Relaxed surfaces of MnAs2Se4 (R-3m)

Miller indices refer to the conventional cell with roughly a = 3.8 Å, c = 36.9 Å. A slab's termination, or an adsorbate's site, needn't be the most stable one. Unless it was free, the lattice is the bulk crystal's, which may come from another functional.

A (0001) slab (8 As, 4 Mn and 16 Se atoms), relaxed in r2SCAN+rVV10:
28
Lattice="6.5543 0 0 0 7.5828 0 0 0 23.7691" pbc="T T F"
Se 0.006 0 7.14
Se 3.283 1.896 7.14
Se 0.006 3.791 7.14
Se 3.283 5.687 7.14
As 5.458 1.905 8.551
As 2.181 3.782 8.551
As 5.458 5.696 8.551
As 2.181 7.573 8.551
Se 4.379 0.008 10.365
Se 1.101 1.888 10.365
Se 4.379 3.799 10.365
Se 1.101 5.679 10.365
Mn 3.277 1.921 11.885
Mn 0 3.766 11.885
Mn 3.277 5.713 11.885
Mn 0 7.557 11.885
Se 2.176 0.008 13.404
Se 5.453 1.888 13.404
Se 2.176 3.799 13.404
Se 5.453 5.679 13.404
As 1.096 1.905 15.218
As 4.373 3.782 15.218
As 1.096 5.696 15.218
As 4.373 7.573 15.218
Se 6.548 0 16.629
Se 3.271 1.896 16.629
Se 6.548 3.791 16.629
Se 3.271 5.687 16.629
